Relaxed structures: P-3m1 NiTe2(0001) on P4mm BaTiO3(100)

6 cells of NiTe2(0001) on 5 of BaTiO3(100), with [11-20] along [010]; the film is strained by +3.3% and +0.9% in the plane and −2.9% along its normal. The learned potential PET-MAD placed the film on the substrate, for up to three pairs of terminations. DFT then relaxed up to 6 Å on each side of the interface, with the rest of the substrate held and the rest of the film rigid, and the same atoms of each slab alone.

The interface (25 Ba, 18 Ni, 75 O, 36 Te and 25 Ti atoms), relaxed in r2SCAN+rVV10:
179
Lattice="3.9762 0 0 0 20.1895 0 0 0 48" pbc="T T F"
O 0.096 1.929 6.948
O 0.096 5.967 6.948
O 0.096 10.005 6.948
O 0.096 14.043 6.948
O 0.096 18.081 6.948
O 2.035 3.887 6.97
O 2.035 7.925 6.97
O 2.035 11.963 6.97
O 2.035 16.001 6.97
O 2.035 20.039 6.97
Ti 1.912 2.096 7.08
Ti 1.912 6.134 7.08
Ti 1.912 10.172 7.08
Ti 1.912 14.21 7.08
Ti 1.912 18.248 7.08
Ba 3.957 0.009 8.881
Ba 3.957 4.047 8.881
Ba 3.957 8.085 8.881
Ba 3.957 12.122 8.881
Ba 3.957 16.16 8.881
O 2.011 1.966 8.96
O 2.011 6.004 8.96
O 2.011 10.042 8.96
O 2.011 14.08 8.96
O 2.011 18.118 8.96
O 0.048 1.962 10.948
O 0.048 6 10.948
O 0.048 10.038 10.948
O 0.048 14.076 10.948
O 0.048 18.114 10.948
Ti 1.919 2.101 10.966
O 2.007 3.935 10.95
Ti 1.919 6.139 10.966
O 2.007 7.973 10.95
Ti 1.919 10.177 10.966
O 2.007 12.011 10.95
Ti 1.919 14.215 10.966
O 2.007 16.049 10.95
Ti 1.919 18.253 10.966
O 2.007 20.087 10.95
Ba 0 0.013 12.934
O 1.988 1.974 12.934
Ba 0 4.051 12.934
O 1.988 6.012 12.934
Ba 0 8.088 12.934
O 1.988 10.05 12.934
Ba 0 12.126 12.934
O 1.988 14.088 12.934
Ba 0 16.164 12.934
O 1.988 18.126 12.934
O 0 1.974 14.922
Ti 1.988 2.087 14.922
O 1.988 3.953 14.922
O 0 6.012 14.922
Ti 1.988 6.125 14.922
O 1.988 7.991 14.922
O 0 10.05 14.922
Ti 1.988 10.163 14.922
O 1.988 12.029 14.922
O 0 14.088 14.922
Ti 1.988 14.201 14.922
O 1.988 16.067 14.922
O 0 18.126 14.922
Ti 1.988 18.239 14.922
O 1.988 20.105 14.922
Ba 0 0.013 16.91
O 1.988 1.974 16.91
Ba 0 4.051 16.91
O 1.988 6.012 16.91
Ba 0 8.088 16.91
O 1.988 10.05 16.91
Ba 0 12.126 16.91
O 1.988 14.088 16.91
Ba 0 16.164 16.91
O 1.988 18.126 16.91
O 0 1.974 18.898
Ti 1.988 2.087 18.898
O 1.988 3.953 18.898
O 0 6.012 18.898
Ti 1.988 6.125 18.898
O 1.988 7.991 18.898
O 0 10.05 18.898
Ti 1.988 10.163 18.898
O 1.988 12.029 18.898
O 0 14.088 18.898
Ti 1.988 14.201 18.898
O 1.988 16.067 18.898
O 0 18.126 18.898
Ti 1.988 18.239 18.898
O 1.988 20.105 18.898
Ba 0.002 0.014 20.87
O 1.987 1.976 20.855
Ba 0.001 4.039 20.87
O 1.988 6.009 20.863
Ba 0.001 8.092 20.868
O 1.986 10.048 20.854
Ba 0.002 12.122 20.869
O 1.986 14.083 20.851
Ba 0.002 16.16 20.867
O 1.987 18.129 20.854
O 3.97 1.986 22.896
Ti 1.999 2.068 22.934
O 1.987 3.975 22.898
O 3.974 6.018 22.885
Ti 1.994 6.103 22.905
O 1.987 8.004 22.89
O 3.968 10.06 22.89
Ti 2.001 10.152 22.93
O 1.985 12.048 22.898
O 3.968 14.09 22.885
Ti 2.004 14.176 22.924
O 1.987 16.085 22.883
O 3.972 18.149 22.88
Ti 1.998 18.232 22.918
O 1.986 20.133 22.899
Ba 0.005 0.018 24.813
O 1.984 1.974 24.805
Ba 0.005 4.06 24.798
O 1.988 6.009 24.802
Ba 0.005 8.078 24.771
O 1.982 10.048 24.799
Ba 0.008 12.126 24.82
O 1.982 14.087 24.793
Ba 0.008 16.169 24.752
O 1.985 18.124 24.791
Te 1.941 5.871 28.122
Te 3.931 2.437 28.187
Te 3.93 9.261 28.225
Te 1.945 12.619 28.249
Te 1.945 19.307 28.218
Te 3.93 15.927 28.331
Ni 3.93 4.742 29.416
Ni 1.943 1.373 29.491
Ni 1.943 8.115 29.462
Ni 3.932 11.486 29.521
Ni 3.932 18.21 29.526
Ni 1.943 14.835 29.582
Te 1.941 3.648 30.701
Te 3.931 6.976 30.696
Te 3.932 0.272 30.774
Te 1.943 10.351 30.781
Te 3.932 13.702 30.845
Te 1.943 17.105 30.827
Te 3.932 2.57 33.361
Te 1.944 5.934 33.361
Te 3.932 9.299 33.361
Te 1.944 12.664 33.361
Te 3.932 16.029 33.361
Te 1.944 19.394 33.361
Ni 1.943 1.456 34.629
Ni 3.931 4.821 34.629
Ni 1.943 8.186 34.629
Ni 3.931 11.551 34.629
Ni 1.943 14.916 34.629
Ni 3.931 18.281 34.629
Te 3.933 0.341 35.893
Te 1.945 3.705 35.893
Te 3.933 7.07 35.893
Te 1.945 10.435 35.893
Te 3.933 13.8 35.893
Te 1.945 17.165 35.893
Te 3.924 2.621 38.558
Te 1.936 5.986 38.558
Te 3.924 9.351 38.558
Te 1.936 12.716 38.558
Te 3.924 16.081 38.558
Te 1.936 19.445 38.558
Ni 1.938 1.514 39.801
Ni 3.926 4.879 39.801
Ni 1.938 8.243 39.801
Ni 3.926 11.608 39.801
Ni 1.938 14.973 39.801
Ni 3.926 18.338 39.801
Te 3.926 0.409 41.081
Te 1.938 3.774 41.081
Te 3.926 7.139 41.081
Te 1.938 10.504 41.081
Te 3.926 13.869 41.081
Te 1.938 17.234 41.081

The strained slab of P-3m1 NiTe2(0001) alone (18 Ni and 36 Te atoms), relaxed in r2SCAN+rVV10:
54
Lattice="3.9762 0 0 0 20.1895 0 0 0 25.92" pbc="T T F"
Te 3.934 2.493 6.523
Te 1.946 5.858 6.523
Te 3.934 9.222 6.523
Te 1.946 12.587 6.523
Te 3.934 15.952 6.523
Te 1.946 19.317 6.523
Ni 1.946 1.381 7.805
Ni 3.934 4.746 7.805
Ni 1.946 8.111 7.805
Ni 3.934 11.476 7.805
Ni 1.946 14.841 7.805
Ni 3.934 18.206 7.805
Te 3.934 0.264 9.072
Te 1.946 3.628 9.072
Te 3.934 6.993 9.072
Te 1.946 10.358 9.072
Te 3.934 13.723 9.072
Te 1.946 17.088 9.072
Te 3.935 2.565 11.698
Te 1.947 5.93 11.698
Te 3.935 9.295 11.698
Te 1.947 12.66 11.698
Te 3.935 16.024 11.698
Te 1.947 19.389 11.698
Ni 1.946 1.451 12.965
Ni 3.934 4.816 12.965
Ni 1.946 8.181 12.965
Ni 3.934 11.546 12.965
Ni 1.946 14.911 12.965
Ni 3.934 18.276 12.965
Te 3.936 0.336 14.229
Te 1.948 3.701 14.229
Te 3.936 7.066 14.229
Te 1.948 10.431 14.229
Te 3.936 13.796 14.229
Te 1.948 17.16 14.229
Te 3.927 2.616 16.895
Te 1.939 5.981 16.895
Te 3.927 9.346 16.895
Te 1.939 12.711 16.895
Te 3.927 16.076 16.895
Te 1.939 19.441 16.895
Ni 1.941 1.509 18.137
Ni 3.929 4.874 18.137
Ni 1.941 8.239 18.137
Ni 3.929 11.604 18.137
Ni 1.941 14.969 18.137
Ni 3.929 18.333 18.137
Te 3.929 0.404 19.418
Te 1.941 3.769 19.418
Te 3.929 7.134 19.418
Te 1.941 10.499 19.418
Te 3.929 13.864 19.418
Te 1.941 17.229 19.418

The interface (25 Ba, 18 Ni, 75 O, 36 Te and 25 Ti atoms), relaxed in r2SCAN+rVV10:
179
Lattice="3.9762 0 0 0 20.1895 0 0 0 48" pbc="T T F"
O 1.981 1.968 7.208
O 1.981 6.006 7.208
O 1.981 10.044 7.208
O 1.981 14.082 7.208
O 1.981 18.119 7.208
Ba 0.01 0.02 7.253
Ba 0.01 4.058 7.253
Ba 0.01 8.096 7.253
Ba 0.01 12.134 7.253
Ba 0.01 16.172 7.253
O 3.968 1.98 9.119
Ti 2.004 2.074 9.101
O 1.986 3.969 9.111
O 3.968 6.018 9.119
Ti 2.004 6.112 9.101
O 1.986 8.007 9.111
O 3.968 10.056 9.119
Ti 2.004 10.15 9.101
O 1.986 12.045 9.111
O 3.968 14.093 9.119
Ti 2.004 14.188 9.101
O 1.986 16.083 9.111
O 3.968 18.131 9.119
Ti 2.004 18.226 9.101
O 1.986 20.12 9.111
O 1.986 1.972 11.148
O 1.986 6.01 11.148
O 1.986 10.048 11.148
O 1.986 14.086 11.148
O 1.986 18.124 11.148
Ba 0.004 0.014 11.159
Ba 0.004 4.052 11.159
Ba 0.004 8.089 11.159
Ba 0.004 12.127 11.159
Ba 0.004 16.165 11.159
O 0 1.974 13.119
Ti 1.988 2.087 13.119
O 1.988 3.953 13.119
O 0 6.012 13.119
Ti 1.988 6.125 13.119
O 1.988 7.991 13.119
O 0 10.05 13.119
Ti 1.988 10.163 13.119
O 1.988 12.029 13.119
O 0 14.088 13.119
Ti 1.988 14.201 13.119
O 1.988 16.067 13.119
O 0 18.126 13.119
Ti 1.988 18.239 13.119
O 1.988 20.105 13.119
Ba 0 0.013 15.107
O 1.988 1.974 15.107
Ba 0 4.051 15.107
O 1.988 6.012 15.107
Ba 0 8.088 15.107
O 1.988 10.05 15.107
Ba 0 12.126 15.107
O 1.988 14.088 15.107
Ba 0 16.164 15.107
O 1.988 18.126 15.107
O 0 1.974 17.095
Ti 1.988 2.087 17.095
O 1.988 3.953 17.095
O 0 6.012 17.095
Ti 1.988 6.125 17.095
O 1.988 7.991 17.095
O 0 10.05 17.095
Ti 1.988 10.163 17.095
O 1.988 12.029 17.095
O 0 14.088 17.095
Ti 1.988 14.201 17.095
O 1.988 16.067 17.095
O 0 18.126 17.095
Ti 1.988 18.239 17.095
O 1.988 20.105 17.095
Ba 0 0.013 19.083
O 1.988 1.974 19.083
Ba 0 4.051 19.083
O 1.988 6.012 19.083
Ba 0 8.088 19.083
O 1.988 10.05 19.083
Ba 0 12.126 19.083
O 1.988 14.088 19.083
Ba 0 16.164 19.083
O 1.988 18.126 19.083
Ti 2.048 14.205 21.045
Ti 1.93 18.255 21.049
O 0.041 1.968 21.063
Ti 1.93 2.106 21.058
O 1.994 3.943 21.06
O 3.974 6.015 21.059
Ti 1.985 6.143 21.055
O 1.996 7.987 21.065
O 0.042 10.049 21.071
Ti 1.922 10.173 21.058
O 1.988 12.02 21.07
O 3.941 14.079 21.072
O 1.987 16.045 21.07
O 0.031 18.117 21.066
O 2.001 20.086 21.064
O 2.023 1.967 23.047
O 1.961 5.999 23.041
Ba 0.004 0.026 23.124
Ba 3.959 4.049 23.109
Ba 0.006 8.078 23.129
O 2.022 10.041 23.066
Ba 3.959 12.112 23.14
O 1.981 14.071 23.072
Ba 3.963 16.167 23.123
O 1.979 18.122 23.059
Ti 2.061 6.124 24.942
Ti 1.895 14.216 24.935
Ti 2.064 18.267 24.935
O 0.09 1.949 25.026
Ti 1.906 2.122 24.956
O 1.981 3.919 25.013
O 3.886 5.976 25.012
O 1.983 7.924 25.016
Ti 1.919 10.163 24.96
O 1.969 16.018 25.014
O 3.897 18.083 25.047
O 1.998 20.06 25.023
O 0.097 10.015 25.056
O 2.035 11.968 25.054
O 0.059 14.05 25.07
Te 2.775 2.224 27.928
Te 0.982 5.645 27.876
Te 2.738 9.066 27.881
Te 0.829 12.361 27.987
Te 2.87 15.657 28.004
Te 0.878 19.034 27.973
Ni 0.807 7.896 29.137
Ni 0.823 1.123 29.209
Ni 2.893 4.501 29.162
Ni 2.814 11.244 29.248
Ni 2.86 17.94 29.247
Ni 0.863 14.584 29.289
Te 2.8 6.75 30.402
Te 2.813 0.015 30.486
Te 0.892 3.389 30.467
Te 0.822 10.098 30.465
Te 2.85 13.467 30.523
Te 0.872 16.84 30.515
Te 2.841 2.327 33.087
Te 0.852 5.692 33.087
Te 2.841 9.057 33.087
Te 0.852 12.422 33.087
Te 2.841 15.786 33.087
Te 0.852 19.151 33.087
Ni 0.852 1.213 34.354
Ni 2.84 4.578 34.354
Ni 0.852 7.943 34.354
Ni 2.84 11.308 34.354
Ni 0.852 14.673 34.354
Ni 2.84 18.038 34.354
Te 2.841 0.098 35.618
Te 0.853 3.463 35.618
Te 2.841 6.828 35.618
Te 0.853 10.193 35.618
Te 2.841 13.557 35.618
Te 0.853 16.922 35.618
Te 2.833 2.378 38.284
Te 0.845 5.743 38.284
Te 2.833 9.108 38.284
Te 0.845 12.473 38.284
Te 2.833 15.838 38.284
Te 0.845 19.203 38.284
Ni 0.847 1.271 39.526
Ni 2.835 4.636 39.526
Ni 0.847 8.001 39.526
Ni 2.835 11.366 39.526
Ni 0.847 14.731 39.526
Ni 2.835 18.095 39.526
Te 2.835 0.166 40.807
Te 0.847 3.531 40.807
Te 2.835 6.896 40.807
Te 0.847 10.261 40.807
Te 2.835 13.626 40.807
Te 0.847 16.991 40.807
